Relaxed structures from a DFT study of CH3CCCCH3 adsorbed on Al/Ni-terminated NiAl(110)

They can include metastable forms and reference structures, such as a clean host or a free molecule. Learned potentials proposed many of the starting structures, and made any amorphous part.

A slab (Al32C5H6Ni32), relaxed in rev-vdW-DF2 with the first 32 atoms held:
75
Lattice="9.9787 0 0 -3.3262 9.408 0 0 0 22.5" pbc="T T F"
Ni 0 0 6
Al 2.495 0 6
Ni 4.989 0 6
Al 7.484 0 6
Al -0.832 2.352 6
Ni 1.663 2.352 6
Al 4.158 2.352 6
Ni 6.652 2.352 6
Ni -1.663 4.704 6
Al 0.832 4.704 6
Ni 3.326 4.704 6
Al 5.821 4.704 6
Al -2.495 7.056 6
Ni 0 7.056 6
Al 2.495 7.056 6
Ni 4.989 7.056 6
Al 0.832 1.176 8.037
Ni 3.326 1.176 8.037
Al 5.821 1.176 8.037
Ni 8.316 1.176 8.037
Ni 0 3.528 8.037
Al 2.495 3.528 8.037
Ni 4.989 3.528 8.037
Al 7.484 3.528 8.037
Al -0.832 5.88 8.037
Ni 1.663 5.88 8.037
Al 4.158 5.88 8.037
Ni 6.653 5.88 8.037
Ni -1.663 8.232 8.037
Al 0.832 8.232 8.037
Ni 3.326 8.232 8.037
Al 5.821 8.232 8.037
Al 2.495 0 10.008
Al 7.484 0 10.034
Ni 9.968 0.003 10.014
Ni 6.644 2.354 10.015
Al 9.141 2.351 10.047
Al 5.821 4.704 10.032
Al 2.501 7.057 10.048
Ni 4.997 7.054 10.015
Ni 1.674 9.405 10.014
Al 4.167 2.346 10.054
Ni 1.686 2.368 10.051
Ni -1.618 4.721 10.125
Al 0.832 4.704 10.129
Ni 3.281 4.687 10.125
Ni -0.023 7.04 10.051
Al 7.475 7.061 10.054
Ni 3.346 1.085 11.933
Ni -1.683 8.323 11.933
Ni 8.289 1.139 11.967
Ni 5.032 3.532 11.966
Ni 6.61 5.876 11.966
Ni 3.353 8.269 11.967
Al 0.827 1.198 12.113
Ni -0.132 3.447 12.062
Ni 1.795 5.96 12.063
Al 0.836 8.21 12.113
Al 5.817 1.171 12.167
Al 7.444 3.511 12.16
Al 4.198 5.897 12.16
Al 5.825 8.237 12.167
Al 2.632 3.413 12.253
Al -0.968 5.995 12.252
C 0.831 4.703 13.343
C 1.192 3.404 13.664
C 0.47 6.002 13.664
H 1.079 1.654 14.955
C 0.919 2.744 14.993
C 0.742 6.661 14.994
H 0.583 7.75 14.956
H -0.114 2.926 15.331
H 1.774 6.478 15.333
H 1.608 3.147 15.756
H 0.053 6.258 15.756

A slab (Al32C5H6Ni32), relaxed in rev-vdW-DF2 with the first 32 atoms held:
75
Lattice="9.9787 0 0 -3.3262 9.408 0 0 0 22.5" pbc="T T F"
Ni 0 0 6
Al 2.495 0 6
Ni 4.989 0 6
Al 7.484 0 6
Al -0.832 2.352 6
Ni 1.663 2.352 6
Al 4.158 2.352 6
Ni 6.652 2.352 6
Ni -1.663 4.704 6
Al 0.832 4.704 6
Ni 3.326 4.704 6
Al 5.821 4.704 6
Al -2.495 7.056 6
Ni 0 7.056 6
Al 2.495 7.056 6
Ni 4.989 7.056 6
Al 0.832 1.176 8.037
Ni 3.326 1.176 8.037
Al 5.821 1.176 8.037
Ni 8.316 1.176 8.037
Ni 0 3.528 8.037
Al 2.495 3.528 8.037
Ni 4.989 3.528 8.037
Al 7.484 3.528 8.037
Al -0.832 5.88 8.037
Ni 1.663 5.88 8.037
Al 4.158 5.88 8.037
Ni 6.653 5.88 8.037
Ni -1.663 8.232 8.037
Al 0.832 8.232 8.037
Ni 3.326 8.232 8.037
Al 5.821 8.232 8.037
Al 2.497 0.02 10.038
Al 7.48 0.009 10.028
Al -0.834 2.373 10.044
Al 4.164 2.357 10.03
Ni 6.649 2.357 10.031
Al 0.822 4.703 10.043
Ni 3.312 4.684 10.02
Al 2.479 7.037 10.027
Ni 4.987 7.053 10.035
Ni 1.674 9.406 10.018
Ni 0.021 0.03 10.119
Ni 1.651 2.333 10.08
Al 5.819 4.709 10.089
Ni 8.28 4.728 10.066
Ni -0.039 7.081 10.069
Al 7.465 7.071 10.097
Ni 3.398 1.203 11.937
Ni 8.308 1.204 11.933
Ni 3.312 8.199 11.925
Ni 0.006 3.527 11.985
Ni 4.964 3.476 11.984
Ni 1.677 5.847 11.977
Ni -1.464 8.255 12.03
Al -0.779 5.838 12.136
Al 4.145 5.838 12.095
Ni 6.693 5.857 12.126
Al 0.927 8.213 12.129
Al 5.712 8.248 12.082
Al 5.849 1.158 12.161
Al 2.498 3.517 12.174
Al 7.477 3.513 12.175
Al 0.791 1.22 12.345
C -2.647 8.116 13.625
C 6.52 7.036 13.731
C -1.95 9.289 13.788
H 3.078 0.879 14.71
H 4.701 6.392 14.751
C 2.327 0.112 14.947
C 5.721 6.738 14.981
H -0.476 8.598 15.249
H 6.219 5.922 15.531
H 5.652 7.616 15.643
H 1.746 0.47 15.815
